Relaxed structures: Im-3m Mo(100) on P42/mnm RuO2(110)

2 cells of Mo(100) on 1 of RuO2(110), with [001] along [001]; the film is strained by +0.4% and −1.2% in the plane and +0.4% along its normal. The learned potential PET-MAD placed the film on the substrate, for up to three pairs of terminations. DFT then relaxed up to 6 Å on each side of the interface, with the rest of the substrate held and the rest of the film rigid, and the same atoms of each slab alone.

The interface (Mo16O16Ru8), relaxed in r2SCAN+rVV10:
40
Lattice="3.1103 0 0 0 6.3195 0 0 0 38.4" pbc="T T F"
O 3.106 0.005 7.391
Ru 1.553 0.001 8.483
O 1.556 1.961 8.515
O 1.558 4.363 8.514
Ru 0.002 3.162 8.659
O 0.002 0.001 9.773
O 3.109 3.159 10.528
Ru 0.001 0.002 11.713
O 1.556 1.221 11.728
Ru 1.555 3.16 11.743
O 1.557 5.1 11.729
O 0 3.16 12.962
O 0 0 13.663
Ru 1.555 0.002 14.893
O 1.556 1.932 14.9
Ru 0 3.169 14.877
O 1.555 4.399 14.874
O 0 6.307 16.113
O 0 3.25 16.82
O 1.555 1.222 17.96
Ru 1.555 3.18 18.002
Ru 0 0.005 18.102
O 1.555 5.115 18.104
O 3.11 2.829 19.587
Mo 1.554 1.351 19.976
Mo 1.554 5.042 20.123
Mo 3.109 0.026 21.748
Mo 3.109 3.215 21.671
Mo 1.554 1.659 23.235
Mo 1.554 4.766 23.295
Mo 3.109 0.06 24.836
Mo 3.109 3.213 24.828
Mo 1.553 1.63 26.426
Mo 1.553 4.79 26.426
Mo 0 0.051 27.964
Mo 0 3.211 27.964
Mo 1.556 1.63 29.628
Mo 1.556 4.79 29.628
Mo 0.008 0.054 30.993
Mo 0.008 3.214 30.993

The strained slab of Im-3m Mo(100) alone (Mo16), relaxed in r2SCAN+rVV10:
16
Lattice="3.1103 0 0 0 6.3195 0 0 0 24" pbc="T T F"
Mo 1.554 1.645 6.644
Mo 1.554 4.804 6.644
Mo 3.106 0.064 8.023
Mo 3.106 3.223 8.023
Mo 1.55 1.644 9.673
Mo 1.55 4.803 9.673
Mo 3.105 0.064 11.19
Mo 3.105 3.224 11.19
Mo 1.55 1.644 12.8
Mo 1.55 4.803 12.8
Mo 3.107 0.065 14.339
Mo 3.107 3.225 14.339
Mo 1.553 1.644 16.003
Mo 1.553 4.803 16.003
Mo 0.004 0.068 17.367
Mo 0.004 3.228 17.367
